Relaxed crystal structures

RbReO4 (R3m), relaxed in r2SCAN:
{"group": "R3m", "cell": {"a": 6.696, "c": 10.27}, "sites": [["Re", "3a", 0, 0, 0], ["Rb", "3a", 0, 0, 0.442], ["O", "3a", 0, 0, 0.1685], ["O", "9b", 0.8584, 0.1416, 0.946]]}

RbReO4 (I-4), relaxed in r2SCAN:
{"group": "I-4", "cell": {"a": 7.095, "c": 4.293}, "sites": [["Re", "2a", 0, 0, 0], ["Rb", "2c", 0, 0.5, 0.25], ["O", "8g", 0.098, 0.177, 0.7731]]}

Rb2HgO2 (R-3m), relaxed in r2SCAN:
{"group": "R-3m", "cell": {"a": 4.922, "c": 21.45}, "sites": [["Hg", "3a", 0, 0, 0], ["O", "6c", 0, 0, 0.0921], ["Rb", "6c", 0, 0, 0.2214]]}

Rb3TaO4 (C2), relaxed in r2SCAN:
{"group": "C2", "cell": {"a": 10.385, "b": 6.865, "c": 6.758, "beta": 128.25}, "sites": [["Rb", "2a", 0, 0, 0], ["Rb", "4c", 0.2497, 0.5498, 0.2565], ["Ta", "2b", 0, 0.5759, 0.5], ["O", "4c", 0.0828, 0.7338, 0.7796], ["O", "4c", 0.1648, 0.4207, 0.5518]]}

Rb3TaO4 (R3m), relaxed in r2SCAN:
{"group": "R3m", "cell": {"a": 10.533, "c": 5.512}, "sites": [["Rb", "9b", 0.151, 0.849, 0], ["Ta", "3a", 0, 0, 0.5818], ["O", "3a", 0, 0, 0.9169], ["O", "9b", 0.0981, 0.9019, 0.485]]}

Rb3TaO4 (Cm), relaxed in r2SCAN:
{"group": "Cm", "cell": {"a": 11.312, "b": 6.377, "c": 6.252, "beta": 121.14}, "sites": [["Ta", "2a", 0, 0, 0], ["O", "2a", 0.1903, 0, 0.2198], ["O", "2a", 0.9638, 0, 0.6732], ["O", "4b", 0.923, 0.2322, 0.0597], ["Rb", "2a", 0.744, 0, 0.2015], ["Rb", "2a", 0.2273, 0, 0.7198], ["Rb", "2a", 0.4646, 0, 0.4355]]}

Rb3IrO4 (I4/mmm), relaxed in r2SCAN:
{"group": "I4/mmm", "cell": {"a": 6.557, "c": 7.437}, "sites": [["Rb", "2a", 0, 0, 0], ["Rb", "4d", 0, 0.5, 0.25], ["Ir", "2b", 0, 0, 0.5], ["O", "8h", 0.3003, 0.3003, 0]]}
